Relaxed point defects in CaMg7Si8As16 (P1)

Each is one defect in a periodic cell, named by the atoms that it adds and removes. Nearby atoms may have rearranged, and its site needn't be the most stable one. Unless it was free, the lattice is the bulk crystal's, which may come from another functional.

One interstitial As atom (As33Ca2Mg14Si16, charge +3), loosely relaxed in r2SCAN:
65
Lattice="9.4951 -8.3851 -0.0197 -0.3441 8.4065 9.5056 -0.396 -8.4235 9.5184" pbc="T T T"
As 2.324 -2.953 1.346
Si 7.259 -5.281 2.072
As 6.04 -7.245 2.365
Si 1.996 -1.056 2.68
As 9.024 -5.061 3.636
As -0.112 -1.115 3.732
Mg 5.142 -3.191 4.349
As 3.633 -1.054 4.408
Si 4.929 -7.279 4.456
As 3.622 -5.323 4.695
Si 9.034 -11.469 4.905
Mg 8.884 -7.305 5.079
As 6.944 -11.392 6.182
As 6.541 -7.479 6.167
As 7.048 -3.084 6.207
Si 2.524 -5.232 6.792
As 1.095 -3.29 6.808
Mg 2.497 -0.873 6.789
Si 2.45 3.141 6.795
As 1.157 -7.157 7.123
As 1.032 1.298 7.135
As 8.552 -13.056 7.289
Si 6.58 -9.396 7.514
Si 6.624 -1.101 7.464
Mg 6.418 -5.285 7.566
As 4.48 -1.197 8.488
Ca 0.268 4.956 8.543
As 4.474 -9.579 8.575
As 4.048 -5.093 8.587
As 3.866 3.316 8.687
As 8.417 -9.391 8.958
As 8.376 -0.976 9.047
Si -0.006 -7.417 9.182
As 7.675 -14.215 9.311
Si -0.027 1.047 9.264
As 8.085 -5.496 9.554
Si 4.167 -3.115 9.839
Si 4.049 -11.493 9.887
Mg 3.889 -7.344 9.888
Mg 3.983 0.979 9.898
Ca 8.929 -11.703 10.53
As 1.62 0.901 10.95
As 1.536 -7.455 10.982
As 2.193 -3.031 11.104
Mg 7.039 -9.166 11.22
Mg 7.2 -1.007 11.366
As 5.836 -11.613 11.454
As 5.864 -3.235 11.488
Si 7.021 -5.255 11.61
As 5.602 -7.136 11.856
Mg 1.552 3.214 12.212
Si 1.675 -1.031 12.27
Mg 1.672 -5.274 12.436
As 8.949 -9.571 13.088
As 8.663 -5.106 13.293
Mg 4.284 -3.232 13.546
Si 4.611 -7.581 13.945
As 3.34 -0.83 13.954
Si 8.646 -11.499 14.44
As 3.391 -5.605 14.371
Mg 8.6 -7.39 14.613
As 1.269 -3.214 15.475
As 6.23 -7.622 15.639
Mg 2.254 -0.909 16.296
Mg 5.321 -5.349 16.465

One interstitial As atom (As33Ca2Mg14Si16, charge -1), loosely relaxed in r2SCAN:
65
Lattice="9.4951 -8.3851 -0.0197 -0.3441 8.4065 9.5056 -0.396 -8.4235 9.5184" pbc="T T T"
Si 9.011 -7.634 0.92
As 2.316 -2.939 1.386
Si 7.238 -4.915 2.101
As 5.678 -6.647 2.318
As 7.507 -8.185 2.675
Si 2.13 -1.119 2.88
As 8.876 -4.97 3.791
As 0.013 -1.413 3.829
Mg 5.158 -3.133 4.385
Si 4.867 -7.225 4.455
As 3.779 -0.937 4.55
As 3.67 -5.267 4.743
Mg 8.798 -7.394 4.884
Si 9.015 -11.689 5.099
As 6.511 -7.468 6.155
As 6.93 -11.477 6.274
As 1.514 -3.17 6.309
As 7.051 -3.025 6.263
Si 2.535 3.204 6.679
Si 2.527 -5.225 6.775
Mg 2.527 -0.825 6.808
As 1.028 1.37 7.028
As 1.187 -6.958 7.435
Si 6.522 -9.43 7.457
Si 6.582 -1.057 7.515
Mg 6.409 -5.273 7.575
As 4.368 -9.556 8.459
Ca 0.339 4.919 8.475
As 4.046 -5.039 8.6
As 4.476 -1.164 8.611
As 3.944 3.364 8.581
Ca 0.123 -3.591 8.738
As 8.581 -0.915 8.758
As 8.359 -9.34 8.96
Si -0.028 1.087 9.179
As 7.868 -14.005 9.644
As 8.085 -5.451 9.584
Mg 3.512 -7.346 9.732
Si 4.013 -11.441 9.843
Mg 3.861 1.062 9.821
Si 4.082 -3.115 9.926
As 1.952 -2.985 10.943
As 1.552 0.954 10.951
Mg 7.834 -2.029 11.058
As 1.37 -7.525 11.247
Mg 7.222 -9.235 11.313
As 5.731 -11.33 11.479
Si 6.903 -5.415 11.623
As 5.756 -3.378 11.593
As 5.521 -7.301 11.73
Si 1.604 -1.026 12.232
Mg 1.515 3.243 12.322
Mg 1.452 -5.148 12.438
As 8.972 -9.415 13.273
As 8.58 -5.263 13.336
As 3.365 -0.84 13.823
Si 4.662 -7.431 13.915
Mg 4.656 -3.138 13.942
As 3.371 -5.472 14.209
Si 8.663 -11.415 14.497
Mg 8.715 -7.344 14.936
As 1.304 -3.117 15.497
As 6.207 -7.528 15.712
Mg 2.16 -0.658 16.142
Mg 5.922 -5.324 17.078

One interstitial As atom (As33Ca2Mg14Si16, charge -3), loosely relaxed in r2SCAN:
65
Lattice="9.4951 -8.3851 -0.0197 -0.3441 8.4065 9.5056 -0.396 -8.4235 9.5184" pbc="T T T"
As 2.244 -3.07 1.491
Si 7.241 -5.055 2.215
As 5.93 -6.977 2.419
Si 1.859 -1.123 2.819
As 9.155 -9.609 3.76
As 8.866 -5.037 3.951
Mg 5.484 -2.569 4.311
Si 4.755 -7.225 4.449
As 3.605 -0.844 4.461
As 4.513 -4.799 4.781
Si 8.866 -11.638 4.951
Mg 8.787 -7.386 5.174
As 1.582 -3.263 5.78
As 6.403 -7.603 6.155
As 6.859 -11.589 6.258
Si 2.854 -5.18 6.382
As 7.121 -2.832 6.365
Mg 2.453 -0.969 6.759
Si 2.52 3.187 6.837
As 1.115 1.279 7.088
Mg 6.17 -5.231 7.219
Si 6.52 -9.542 7.46
As 0.694 -7.093 7.627
Si 6.506 -0.925 7.637
Ca 0.385 -3.912 8.327
As 4.38 -9.605 8.538
As 3.926 -5.201 8.552
As 4.325 -1.251 8.57
As 3.993 3.27 8.695
As 8.475 -9.56 8.849
Ca -0.179 5.13 8.868
Si -0.02 0.95 9.148
As 7.902 -5.722 9.316
Si -0.395 -7.48 9.57
As 7.844 -0.923 9.554
As 7.988 -13.829 9.772
Si 3.958 -11.499 9.927
Mg 3.756 -7.425 9.941
Si 4.018 -3.249 9.87
Mg 3.832 0.937 10.058
As 1.835 -3.107 10.747
As 1.422 0.955 11.025
As 1.4 -7.553 11.131
Mg 7.38 -9.356 11.243
As 5.822 -11.415 11.39
Si 6.987 -5.457 11.455
As 5.705 -3.519 11.531
As 5.653 -7.368 11.822
Mg 6.509 -1.024 11.758
Si 1.697 -1.159 12.083
Mg 1.332 -5.205 12.338
Mg 1.819 3.226 12.753
As 3.826 -1.079 13.06
As 8.617 -5.205 13.177
As -0.403 -1.174 13.284
Si 4.538 -7.357 13.933
Mg 4.618 -3.352 13.919
As 3.178 -5.447 14.245
Si 8.741 -11.441 14.636
As 2.19 1.188 14.712
Mg 8.669 -7.367 14.79
As 6.149 -7.47 15.707
As 1.129 -3.146 16.042
Mg 1.977 -0.683 16.466
Mg 6.003 -5.346 17.232

One interstitial As atom (As33Ca2Mg14Si16, charge +2, atomic moments summing to 0.5 μB), relaxed in r2SCAN:
65
Lattice="9.4951 -8.3851 -0.0197 -0.3441 8.4065 9.5056 -0.396 -8.4235 9.5184" pbc="T T T"
As 2.331 -2.961 1.328
Si 7.258 -5.337 2.081
As 6.017 -7.265 2.4
Si 1.982 -1.066 2.676
As 9.033 -5.073 3.633
As -0.13 -1.145 3.732
Mg 5.127 -3.199 4.336
As 3.645 -1.04 4.38
Si 4.906 -7.295 4.475
As 3.611 -5.335 4.698
Si 9.044 -11.504 4.938
Mg 8.888 -7.322 5.077
As 6.93 -11.353 6.19
As 6.538 -7.449 6.173
As 7.041 -3.095 6.192
As 1.197 -3.239 6.706
Si 2.499 -5.218 6.782
Mg 2.516 -0.897 6.762
Si 2.476 3.131 6.784
As 1.147 -7.148 7.138
As 1.048 1.292 7.134
Si 6.579 -9.368 7.508
Si 6.627 -1.117 7.458
As 8.518 -12.785 7.568
Mg 6.404 -5.273 7.571
As 4.489 -1.187 8.489
Ca 0.277 4.932 8.521
As 4.477 -9.573 8.584
As 4.029 -5.084 8.58
As 3.936 3.319 8.639
As 8.419 -9.377 8.963
As 8.398 -1.01 9.022
Si -0.04 -7.415 9.182
Si -0.026 1.056 9.262
As 7.556 -14.327 9.354
As 8.086 -5.481 9.544
Si 4.151 -3.11 9.838
Si 4.066 -11.506 9.878
Mg 3.867 -7.339 9.882
Mg 4.005 1.002 9.889
Ca 8.877 -11.749 10.474
As 1.632 0.905 10.944
As 1.514 -7.461 10.979
As 2.164 -3.027 11.088
Mg 7.039 -9.182 11.224
Mg 7.205 -1.004 11.342
As 5.845 -11.645 11.453
As 5.857 -3.23 11.483
Si 7.027 -5.247 11.603
As 5.609 -7.132 11.83
Mg 1.538 3.216 12.214
Si 1.664 -1.033 12.271
Mg 1.679 -5.272 12.434
As 8.942 -9.568 13.099
As 8.658 -5.119 13.288
Mg 4.298 -3.22 13.56
Si 4.621 -7.575 13.918
As 3.309 -0.842 13.979
Si 8.65 -11.513 14.436
As 3.414 -5.599 14.36
Mg 8.599 -7.367 14.636
As 1.276 -3.224 15.475
As 6.226 -7.651 15.621
Mg 2.231 -0.906 16.326
Mg 5.48 -5.348 16.486

One interstitial As atom (As33Ca2Mg14Si16, charge -2, atomic moments summing to 0.5 μB), loosely relaxed in r2SCAN:
65
Lattice="9.4951 -8.3851 -0.0197 -0.3441 8.4065 9.5056 -0.396 -8.4235 9.5184" pbc="T T T"
As 2.272 -3.063 1.502
Si 7.286 -5.079 2.189
As 5.978 -7 2.408
Si 1.865 -1.115 2.81
As 9.17 -9.608 3.757
As 8.884 -5.039 3.934
Mg 5.421 -2.611 4.221
Si 4.852 -7.343 4.455
As 3.593 -0.846 4.462
As 4.505 -4.911 4.795
Si 8.865 -11.629 4.959
Mg 8.808 -7.382 5.163
As 1.597 -3.252 5.771
As 6.445 -7.619 6.191
As 6.868 -11.59 6.274
As 7.036 -2.886 6.304
Si 2.846 -5.145 6.467
Mg 2.445 -0.945 6.766
Si 2.502 3.201 6.837
As 1.097 1.297 7.101
Mg 6.19 -5.268 7.287
Si 6.533 -9.558 7.486
As 0.7 -7.035 7.566
Si 6.475 -0.969 7.604
Ca 0.369 -3.853 8.338
As 4.383 -9.603 8.537
As 3.938 -5.187 8.598
As 4.315 -1.242 8.578
As 3.98 3.271 8.691
As 8.472 -9.552 8.888
Ca -0.104 5.073 8.885
Si -0.032 0.961 9.164
As 7.894 -5.713 9.348
Si -0.37 -7.503 9.517
As 7.898 -0.97 9.461
As 8.007 -13.85 9.732
Si 3.968 -11.507 9.913
Si 4.006 -3.218 9.892
Mg 3.775 -7.434 9.957
Mg 3.843 0.943 10.067
As 1.827 -3.085 10.778
As 1.429 0.976 11.023
As 1.403 -7.56 11.1
Mg 7.373 -9.345 11.276
As 5.852 -11.449 11.352
Si 6.959 -5.442 11.477
As 5.686 -3.497 11.554
Mg 6.598 -1.036 11.69
As 5.645 -7.361 11.84
Si 1.661 -1.126 12.093
Mg 1.344 -5.214 12.327
Mg 1.735 3.251 12.719
As 3.827 -1.063 13.016
As 8.581 -5.196 13.194
As -0.414 -1.151 13.323
Si 4.523 -7.356 13.941
Mg 4.611 -3.337 13.953
As 3.17 -5.444 14.249
Si 8.71 -11.451 14.633
As 2.203 1.303 14.735
Mg 8.583 -7.344 14.794
As 6.104 -7.484 15.725
As 1.124 -3.119 16.009
Mg 1.985 -0.666 16.473
Mg 5.988 -5.35 17.231

One interstitial Ca atom (As32Ca3Mg14Si16, charge +2), relaxed in r2SCAN:
65
Lattice="9.4951 -8.3851 -0.0197 -0.3441 8.4065 9.5056 -0.396 -8.4235 9.5184" pbc="T T T"
As 2.268 -2.965 1.436
Si 7.201 -5.38 2.171
As 5.982 -7.334 2.388
Si 1.957 -1.039 2.756
As 9.312 -9.499 3.739
As 8.92 -5.12 3.863
As 3.715 -0.894 4.358
Si 4.929 -7.496 4.478
Mg 4.957 -3.202 4.466
As 3.69 -5.527 4.739
Si 9.005 -11.496 4.944
Mg 8.847 -7.397 5.236
As 1.686 -3.169 5.882
As 6.997 -11.475 6.266
As 6.473 -7.564 6.267
As 6.887 -3.03 6.31
Mg 2.592 -0.828 6.704
Si 2.514 -5.229 6.751
Si 2.435 3.163 6.883
As 1.023 -7.036 7.189
As 1.054 1.251 7.225
Si 6.521 -1.013 7.527
Si 6.525 -9.521 7.557
Mg 6.309 -5.312 7.573
Ca 0.145 -3.531 8.207
As 4.408 -9.609 8.632
As 3.955 -5.086 8.621
As 4.395 -1.145 8.568
As 3.966 3.313 8.685
Ca 0.042 5.031 8.743
As 8.317 -0.832 9.04
As 8.266 -9.469 9.184
Si -0.075 -7.283 9.304
Si -0.049 0.956 9.328
As 8.006 -5.611 9.525
As 7.955 -13.851 9.61
Mg 3.842 -7.349 9.924
Si 4.084 -3.1 9.86
Si 3.98 -11.531 9.952
Mg 3.854 1.027 9.971
As 1.95 -3.002 10.882
As 1.514 -7.461 11.039
As 1.517 0.921 11.095
Ca 8.686 -11.522 11.298
Mg 6.797 -9.156 11.421
Mg 7.172 -1.009 11.357
As 5.767 -3.207 11.521
As 5.69 -11.696 11.616
Si 6.96 -5.223 11.574
As 5.515 -7.022 11.901
Si 1.572 -1.078 12.317
Mg 1.565 -5.248 12.432
Mg 1.514 3.255 12.381
As 8.86 -9.519 13.329
As 8.568 -5.099 13.274
Mg 4.686 -3.223 13.926
Si 4.531 -7.343 13.998
As 3.262 -1.014 13.999
As 3.254 -5.426 14.379
Si 8.543 -11.521 14.654
Mg 8.46 -7.279 14.712
As 6.103 -7.505 15.74
As 1.096 -3.191 15.784
Mg 2.143 -0.846 16.354
Mg 5.901 -5.28 17.084

One interstitial Mg atom (As32Ca2Mg15Si16, charge +2), relaxed in r2SCAN:
65
Lattice="9.4951 -8.3851 -0.0197 -0.3441 8.4065 9.5056 -0.396 -8.4235 9.5184" pbc="T T T"
As 2.284 -2.967 1.417
Si 7.216 -5.356 2.182
As 5.988 -7.315 2.387
Si 1.955 -1.045 2.745
As 9.311 -9.517 3.738
As 8.94 -5.071 3.819
As 3.707 -0.897 4.358
Si 4.943 -7.486 4.48
Mg 4.984 -3.185 4.469
As 3.707 -5.513 4.733
Si 8.994 -11.507 4.961
Mg 8.868 -7.376 5.201
As 1.674 -3.184 5.884
As 6.983 -11.474 6.256
As 6.5 -7.556 6.265
As 6.902 -3.024 6.33
Si 2.495 -5.256 6.728
Mg 2.571 -0.829 6.692
Si 2.445 3.164 6.888
As 1.002 -7.068 7.153
As 1.051 1.26 7.223
Si 6.5 -1.008 7.545
Si 6.556 -9.525 7.555
Mg 6.283 -5.314 7.58
Ca 0.257 -3.52 8.304
As 4.441 -9.602 8.638
As 3.911 -5.1 8.618
As 4.359 -1.156 8.573
As 3.994 3.309 8.677
Ca -0.022 5.072 8.762
As 8.273 -0.77 9.077
As 8.316 -9.509 9.179
Si -0.063 -7.247 9.297
Si -0.045 0.947 9.335
As 7.995 -5.625 9.521
As 7.993 -13.772 9.65
Si 4.005 -11.533 9.942
Mg 3.856 -7.357 9.946
Si 4.013 -3.116 9.862
Mg 3.85 1.028 9.974
As 1.518 -7.454 11.039
As 1.877 -2.994 10.951
As 1.517 0.925 11.106
Mg 8.631 -11.56 11.28
Mg 6.846 -9.205 11.372
Mg 7.137 -1.017 11.387
As 5.728 -3.227 11.505
As 5.729 -11.689 11.608
Si 6.944 -5.238 11.57
As 5.547 -7.074 11.912
Si 1.582 -1.073 12.329
Mg 1.555 -5.231 12.424
Mg 1.512 3.268 12.384
As 8.859 -9.617 13.236
As 8.556 -5.1 13.269
Mg 4.671 -3.221 13.926
Si 4.529 -7.348 14.002
As 3.268 -0.995 14.006
As 3.247 -5.429 14.372
Mg 8.436 -7.336 14.639
Si 8.557 -11.527 14.659
As 6.104 -7.505 15.748
As 1.089 -3.188 15.831
Mg 2.169 -0.851 16.369
Mg 5.944 -5.265 17.095

One interstitial Mg atom (As32Ca2Mg15Si16, charge +1, atomic moments summing to 0.4 μB), loosely relaxed in r2SCAN:
65
Lattice="9.4951 -8.3851 -0.0197 -0.3441 8.4065 9.5056 -0.396 -8.4235 9.5184" pbc="T T T"
As 2.28 -2.973 1.421
Si 7.231 -5.378 2.142
As 5.985 -7.327 2.389
Si 1.955 -1.044 2.743
As 9.32 -9.523 3.755
As 8.919 -5.086 3.819
As 3.716 -0.903 4.35
Si 4.931 -7.477 4.477
Mg 4.991 -3.198 4.466
As 3.696 -5.504 4.749
Si 8.996 -11.513 4.982
Mg 8.865 -7.371 5.208
As 1.645 -3.199 5.955
As 6.959 -11.459 6.24
As 6.494 -7.559 6.262
As 6.898 -3.021 6.33
Mg 2.586 -0.854 6.69
Si 2.491 -5.264 6.764
Si 2.452 3.151 6.881
As 1.027 -7.101 7.168
As 1.066 1.245 7.224
Si 6.51 -0.996 7.538
Si 6.548 -9.518 7.562
Mg 6.284 -5.307 7.579
Ca 0.255 -3.42 8.38
As 4.426 -9.597 8.634
As 3.925 -5.087 8.633
As 4.383 -1.156 8.562
As 4.012 3.306 8.663
Ca 0.014 5.061 8.733
As 8.268 -0.828 9.095
As 8.273 -9.466 9.225
Si -0.081 -7.281 9.276
Si -0.052 0.976 9.328
As 8.005 -5.584 9.521
As 8.038 -13.778 9.608
Si 4.002 -11.538 9.936
Mg 3.849 -7.346 9.946
Si 3.999 -3.095 9.893
Mg 3.859 1.024 9.964
As 1.817 -3.018 10.923
As 1.501 -7.456 11.028
As 1.522 0.936 11.09
Mg 8.594 -11.549 11.282
Mg 6.827 -9.204 11.412
Mg 7.14 -1.032 11.407
As 5.737 -3.232 11.516
As 5.72 -11.71 11.6
Si 6.975 -5.217 11.583
As 5.555 -7.052 11.905
Si 1.574 -1.08 12.297
Mg 1.523 -5.224 12.411
Mg 1.525 3.263 12.386
As 8.869 -9.601 13.243
As 8.583 -5.105 13.287
Mg 4.649 -3.216 13.912
Si 4.539 -7.348 13.993
As 3.255 -0.983 13.988
As 3.237 -5.441 14.36
Si 8.546 -11.529 14.644
Mg 8.473 -7.342 14.65
As 6.128 -7.497 15.728
As 1.1 -3.201 15.79
Mg 2.168 -0.869 16.354
Mg 5.972 -5.26 17.085

One interstitial Si atom (As32Ca2Mg14Si17, charge +4), relaxed in r2SCAN:
65
Lattice="9.4951 -8.3851 -0.0197 -0.3441 8.4065 9.5056 -0.396 -8.4235 9.5184" pbc="T T T"
As 2.273 -3.001 1.263
Si 7.211 -5.265 2.068
As 6.028 -7.255 2.339
Si 1.983 -1.108 2.619
As 8.984 -5.098 3.66
As -0.113 -1.138 3.692
As 3.628 -1.086 4.344
Si 4.954 -7.309 4.447
Mg 5.168 -3.187 4.38
As 3.669 -5.333 4.698
Si 9.119 -11.498 4.899
Mg 8.915 -7.36 5.084
As 6.573 -7.599 6.139
As 7.143 -11.605 6.275
As 7.057 -3.123 6.255
Mg 2.561 -0.788 6.74
Si 2.579 -5.075 6.773
As 1.229 -3.109 6.776
Si 2.463 3.121 6.833
As 0.594 -6.45 7.098
As 1.017 1.305 7.162
Si 6.615 -9.523 7.49
Mg 6.412 -5.391 7.52
Si 6.629 -1.115 7.481
Si 8.859 -12.738 7.648
As 4.49 -1.201 8.487
Ca 0.109 4.905 8.492
As 4.511 -9.584 8.593
As 4.069 -5.098 8.575
As 3.976 3.313 8.642
As 8.439 -9.499 8.971
As 8.412 -0.941 9.015
Si -0.064 -7.354 9.243
Si -0.034 0.973 9.279
As 7.743 -14.072 9.352
As 8.02 -5.608 9.546
Si 4.193 -3.118 9.839
Si 4.023 -11.515 9.882
Mg 3.996 -7.328 9.903
Mg 3.979 0.987 9.868
Ca 8.912 -11.62 10.825
As 1.605 -7.508 10.894
As 1.627 0.872 10.939
Mg 6.977 -9.15 11.177
As 2.225 -3.064 11.154
Mg 7.206 -1.004 11.332
As 5.792 -11.591 11.475
As 5.861 -3.213 11.52
Si 7.041 -5.223 11.622
As 5.627 -7.097 11.907
Mg 1.622 3.194 12.177
Si 1.661 -1.029 12.291
Mg 1.627 -5.391 12.422
As 8.924 -9.602 13.09
As 8.748 -5.107 13.239
Mg 3.986 -3.241 13.344
Si 4.565 -7.595 13.941
As 3.276 -0.798 14.015
Mg 8.473 -7.399 14.44
As 3.352 -5.621 14.377
Si 8.63 -11.53 14.462
As 1.25 -3.256 15.487
As 6.201 -7.677 15.617
Mg 2.263 -1.056 16.344
Mg 5.411 -5.375 16.406

One interstitial Si atom (As32Ca2Mg14Si17, charge +3, atomic moments summing to 0.5 μB), loosely relaxed in r2SCAN:
65
Lattice="9.4951 -8.3851 -0.0197 -0.3441 8.4065 9.5056 -0.396 -8.4235 9.5184" pbc="T T T"
As 2.275 -2.987 1.288
Si 7.184 -5.353 2.081
As 6 -7.318 2.395
Si 1.973 -1.077 2.626
As 9.346 -9.524 3.63
As 8.977 -5.123 3.657
As 3.659 -1.037 4.31
Mg 5.132 -3.192 4.358
Si 4.923 -7.361 4.481
As 3.674 -5.369 4.694
Si 9.131 -11.505 4.866
Mg 8.89 -7.382 5.076
As 6.554 -7.602 6.166
As 7.032 -3.129 6.228
As 7.203 -11.62 6.319
As 1.355 -3.051 6.557
Si 2.574 -5.055 6.748
Mg 2.622 -0.767 6.708
Si 2.467 3.111 6.809
As 1.023 1.285 7.142
As 0.569 -6.348 7.166
Si 6.612 -9.545 7.48
Mg 6.409 -5.378 7.518
Si 6.643 -1.118 7.455
Si 9.024 -12.483 7.814
As 4.514 -1.184 8.493
Ca 0.171 4.87 8.494
As 4.49 -9.599 8.574
As 4.063 -5.076 8.558
As 3.938 3.306 8.645
As 8.482 -0.966 8.926
As 8.418 -9.498 8.994
Si -0.121 -7.319 9.261
Si -0.023 0.964 9.268
As 7.609 -14.14 9.405
As 8.039 -5.603 9.523
Si 4.184 -3.11 9.837
Si 4.018 -11.52 9.884
Mg 3.976 -7.327 9.872
Mg 3.999 0.993 9.888
Ca 8.879 -11.708 10.76
As 1.587 -7.492 10.88
As 1.632 0.865 10.94
As 2.208 -3.059 11.149
Mg 6.972 -9.199 11.22
Mg 7.219 -1.014 11.238
As 5.787 -11.646 11.473
As 5.861 -3.215 11.512
Si 7.045 -5.231 11.596
As 5.633 -7.1 11.862
Mg 1.612 3.191 12.186
Si 1.639 -1.037 12.299
Mg 1.631 -5.39 12.437
As 8.907 -9.609 13.108
As 8.732 -5.126 13.226
Mg 3.991 -3.216 13.352
Si 4.585 -7.55 13.909
As 3.202 -0.815 14.082
As 3.378 -5.588 14.371
Si 8.619 -11.557 14.457
Mg 8.516 -7.382 14.513
As 1.244 -3.262 15.478
As 6.199 -7.667 15.603
Mg 2.133 -1.007 16.41
Mg 5.551 -5.389 16.593

As in place of one Ca atom (As33CaMg14Si16, charge +1), relaxed in r2SCAN:
64
Lattice="9.4951 -8.3851 -0.0197 -0.3441 8.4065 9.5056 -0.396 -8.4235 9.5184" pbc="T T T"
As 2.335 -2.998 1.42
Si 7.337 -5.28 2.117
As 6.057 -7.244 2.373
Si 1.912 -1.012 2.72
As 9.289 -9.547 3.729
As 8.947 -5.108 3.853
Mg 4.914 -3.195 4.325
As 3.658 -0.871 4.326
Si 4.926 -7.446 4.429
As 3.636 -5.502 4.726
Si 9.022 -11.529 4.987
Mg 8.842 -7.372 5.178
As 6.466 -7.518 6.217
As 1.558 -3.198 6.17
As 6.832 -3.006 6.15
As 6.991 -11.441 6.259
Mg 2.623 -0.877 6.72
Si 2.487 -5.267 6.777
Si 2.445 3.142 6.866
As 1.057 -7.131 7.122
As 1.1 1.222 7.157
Si 6.486 -1.057 7.433
Si 6.525 -9.456 7.519
Mg 6.352 -5.233 7.502
As 4.378 -9.626 8.514
As 3.998 -5.125 8.595
Ca -0.001 -3.335 8.592
As 4.426 -1.193 8.589
As 3.999 3.27 8.635
As 8.269 -0.899 9.033
As 0.08 5.227 9.078
As 8.182 -9.287 9.184
Si -0.018 -7.359 9.223
Si -0.015 1.023 9.239
As 8.112 -5.465 9.45
As 8.01 -13.96 9.557
Si 4.054 -11.549 9.84
Mg 3.938 -7.407 9.906
Si 4.017 -3.151 9.879
Mg 3.923 1.009 9.981
As 1.874 -3.01 10.845
As 1.556 -7.469 10.976
As 1.537 0.888 11.022
Mg 7.096 -1.032 11.383
As 5.723 -11.685 11.518
Mg 7.07 -9.411 11.529
Si 7.004 -5.252 11.533
As 5.753 -3.277 11.496
As 5.67 -7.168 11.859
Si 1.583 -1.13 12.244
Mg 1.432 -5.179 12.298
Mg 1.478 3.153 12.342
As 8.572 -5.127 13.287
As -0.52 -1.215 13.362
Si 4.506 -7.302 13.925
Mg 4.727 -3.23 13.906
As 3.314 -1.019 13.882
As 3.177 -5.347 14.285
Si 8.538 -11.542 14.626
Mg 8.452 -7.361 14.662
As 6.069 -7.483 15.705
Mg 2.141 -0.936 16.21
As 0.816 -3.248 16.293
Mg 5.969 -5.274 17.084

As in place of one Ca atom (As33CaMg14Si16, charge +3), relaxed in r2SCAN:
64
Lattice="9.4951 -8.3851 -0.0197 -0.3441 8.4065 9.5056 -0.396 -8.4235 9.5184" pbc="T T T"
As 2.288 -3.022 1.376
Si 7.339 -5.332 2.094
As 6.02 -7.242 2.406
Si 1.878 -1.002 2.72
As 9.285 -9.545 3.76
As 8.973 -5.114 3.813
Mg 4.956 -3.225 4.279
As 3.689 -0.904 4.253
Si 4.875 -7.434 4.446
As 3.615 -5.47 4.752
Si 9.058 -11.507 5.05
Mg 8.832 -7.354 5.16
As 6.838 -3.035 6.115
As 6.455 -7.487 6.194
As 7.02 -11.415 6.319
As 1.469 -3.198 6.419
Mg 2.679 -0.918 6.682
Si 2.484 -5.261 6.819
Si 2.48 3.121 6.836
As 1.06 -7.148 7.088
As 1.15 1.201 7.083
Si 6.496 -1.113 7.405
Si 6.508 -9.397 7.503
Mg 6.308 -5.216 7.462
As 4.369 -9.605 8.498
As 4.005 -5.143 8.624
As 4.468 -1.212 8.584
As 4.002 3.25 8.613
Ca -0.26 -3.246 8.741
As 8.257 -0.991 9.108
As 0.1 5.221 9.092
As 8.076 -8.989 9.227
Si 0.061 -7.428 9.199
Si 0.131 1.114 9.195
As 8.177 -5.338 9.411
As 7.94 -14.163 9.508
Si 4.05 -11.555 9.76
Mg 3.968 -7.419 9.926
Si 4 -3.16 9.877
Mg 3.959 0.994 9.965
As 1.846 -3.003 10.815
As 1.583 -7.487 10.972
As 1.588 0.906 11.025
As 5.728 -11.724 11.429
As 5.711 -3.259 11.529
Mg 7.05 -1.037 11.482
Mg 7.063 -9.432 11.582
Si 7.035 -5.168 11.579
As 5.741 -7.159 11.837
Si 1.581 -1.135 12.219
Mg 1.459 -5.173 12.264
Mg 1.464 3.119 12.384
As 8.574 -5.099 13.345
As -0.497 -1.231 13.372
Si 4.52 -7.304 13.875
As 3.307 -1.038 13.861
Mg 4.753 -3.217 13.959
As 3.2 -5.341 14.258
Si 8.533 -11.563 14.595
Mg 8.434 -7.374 14.653
As 6.054 -7.533 15.688
Mg 2.155 -0.904 16.187
As 0.793 -3.26 16.339
Mg 5.948 -5.304 17.025

As in place of one Ca atom (As33CaMg14Si16, charge -1), relaxed in r2SCAN:
64
Lattice="9.4951 -8.3851 -0.0197 -0.3441 8.4065 9.5056 -0.396 -8.4235 9.5184" pbc="T T T"
As 2.266 -3.039 1.495
Si 7.318 -5.25 2.099
As 6.09 -7.261 2.346
Si 1.895 -0.991 2.713
As 9.26 -9.526 3.716
As 8.909 -5.1 3.844
As 3.653 -0.853 4.324
Si 4.949 -7.437 4.413
Mg 4.915 -3.165 4.367
As 3.659 -5.482 4.71
Si 8.991 -11.495 4.993
Mg 8.823 -7.366 5.187
As 1.572 -3.171 6.113
As 6.937 -11.427 6.222
As 6.448 -7.503 6.25
As 6.853 -2.979 6.16
Mg 2.623 -0.832 6.712
Si 2.494 -5.246 6.764
Si 2.42 3.186 6.855
As 1.033 -7.059 7.174
As 1.071 1.252 7.169
Si 6.494 -9.47 7.53
Mg 6.391 -5.185 7.529
Si 6.578 -1.033 7.502
As 4.347 -9.617 8.569
As 4.007 -5.082 8.597
Ca 0.161 -3.331 8.609
As 4.442 -1.175 8.575
As 4.03 3.306 8.586
As 8.505 -1.016 8.894
As 8.208 -9.355 9.148
As 0.425 4.603 9.118
Si -0.15 -7.314 9.247
Si -0.042 1.015 9.262
As 8.088 -5.482 9.539
As 8.017 -13.793 9.563
Si 3.978 -11.569 9.893
Mg 3.886 -7.366 9.923
Si 4.037 -3.11 9.899
Mg 3.939 1.047 9.947
As 1.911 -2.996 10.915
As 1.503 -7.433 10.966
As 1.563 0.908 11.008
Mg 7.233 -1.035 11.188
Mg 7.054 -9.427 11.469
As 5.784 -3.223 11.509
As 5.673 -11.679 11.551
Si 6.964 -5.247 11.592
As 5.661 -7.183 11.852
Mg 1.422 -5.189 12.343
Si 1.577 -1.084 12.268
Mg 1.452 3.147 12.365
As 8.938 -9.575 13.299
As 8.537 -5.124 13.338
Si 4.519 -7.311 13.921
Mg 4.65 -3.21 13.884
As 3.275 -0.969 13.948
As 3.193 -5.389 14.285
Si 8.57 -11.527 14.603
Mg 8.444 -7.375 14.712
As 6.058 -7.495 15.727
As 0.895 -3.214 16.105
Mg 2.085 -0.893 16.28
Mg 5.998 -5.248 17.065
